Relaxed structures from a DFT study of a free-standing 1.2 nm diameter [110] nanowire of PtAl (P213); 54 atoms per repeat

They can include metastable forms, forms that only their symmetry keeps from distorting, and reference structures, such as a clean host or a free molecule. Many lattices were held, and may come from another functional.

A wire (27 Al and 27 Pt atoms), relaxed in PBEsol:
54
Lattice="6.8977 0 0 0 22.9 0 0 -11.45 19.832" pbc="T F F"
Al 5.695 5.461 4.369
Pt 3.416 6.491 4.377
Al 1.711 4.777 5.039
Pt 0.568 7.043 5.151
Al 5.117 8.175 5.151
Pt 4.06 3.782 5.38
Al 6.262 3.716 6.568
Al 2.774 7.275 6.575
Pt 1.702 2.806 6.692
Pt 1.695 9.491 6.652
Pt 5.216 6.15 6.832
Al 6.329 10.498 6.764
Al 0.03 7.896 7.512
Pt 4.517 9.019 7.472
Pt 4.558 2.111 7.636
Al 3.433 4.457 7.621
Pt 1.068 5.509 7.582
Al 0.012 1.136 7.65
Al 2.429 1.955 8.975
Pt 3.419 6.64 9.016
Al 2.37 9.155 8.98
Pt 6.881 3.218 9.129
Al 5.824 5.504 9.137
Pt 6.845 9.942 9.155
Al 1.766 4.907 9.939
Pt 0.686 7.23 9.896
Al 5.172 8.237 9.895
Pt 0.695 0.516 10.013
Al 5.192 1.317 9.97
Pt 4.112 3.757 9.995
Pt 4.18 10.393 10.155
Al 2.734 0.433 11.408
Pt 1.735 2.862 11.398
Pt 1.79 9.635 11.404
Al 6.21 3.816 11.537
Pt 5.191 6.185 11.498
Al 2.819 7.289 11.471
Al 6.293 10.597 11.509
Al 6.8 1.079 12.347
Pt 4.466 1.925 12.329
Al 3.454 4.506 12.347
Pt 1.112 5.54 12.314
Al 0.046 7.835 12.284
Pt 4.439 8.989 12.494
Pt 0.034 9.734 13.72
Al 2.288 2.187 13.825
Pt 6.855 3.153 13.82
Pt 3.474 6.635 13.934
Al 2.347 8.949 13.872
Al 5.822 5.482 14.055
Pt 4.075 3.743 14.535
Al 1.778 4.785 14.698
Pt 0.721 7.104 14.675
Al 5.332 8.122 14.712

A wire (27 Al and 27 Pt atoms), relaxed in r2SCAN:
54
Lattice="6.8977 0 0 0 22.9 0 0 -11.45 19.832" pbc="T F F"
Pt 3.401 6.515 4.334
Al 5.668 5.462 4.368
Al 1.725 4.786 5.058
Pt 0.554 7.041 5.105
Al 5.115 8.147 5.14
Pt 4.06 3.758 5.359
Al 2.77 7.291 6.543
Al 6.251 3.703 6.572
Pt 1.683 2.786 6.684
Pt 1.7 9.523 6.674
Pt 5.215 6.124 6.838
Al 6.327 10.511 6.776
Pt 4.527 9.02 7.433
Al 0.035 7.904 7.485
Pt 4.546 2.079 7.638
Al 3.429 4.438 7.609
Pt 1.085 5.521 7.567
Al 0 1.141 7.67
Al 2.413 1.944 8.981
Pt 3.42 6.655 9.011
Al 2.383 9.147 8.991
Pt 6.877 3.232 9.145
Al 5.824 5.511 9.139
Pt 6.858 9.965 9.154
Al 1.768 4.921 9.938
Pt 0.667 7.239 9.89
Al 5.169 8.26 9.884
Pt 0.701 0.462 10.001
Al 5.202 1.313 9.971
Pt 4.104 3.761 9.989
Pt 4.183 10.418 10.151
Al 2.719 0.446 11.424
Pt 1.745 2.869 11.403
Pt 1.794 9.642 11.415
Al 6.211 3.816 11.548
Pt 5.199 6.188 11.505
Al 2.826 7.297 11.472
Al 6.296 10.588 11.516
Al 6.827 1.071 12.324
Pt 4.492 1.889 12.332
Pt 1.13 5.557 12.313
Al 0.052 7.844 12.299
Al 3.467 4.507 12.36
Pt 4.442 8.999 12.507
Pt 0.037 9.742 13.74
Al 2.297 2.183 13.817
Pt 6.859 3.135 13.828
Al 2.341 8.938 13.878
Pt 3.472 6.642 13.957
Al 5.824 5.473 14.059
Pt 4.061 3.741 14.55
Al 1.768 4.78 14.692
Pt 0.702 7.099 14.708
Al 5.329 8.124 14.717
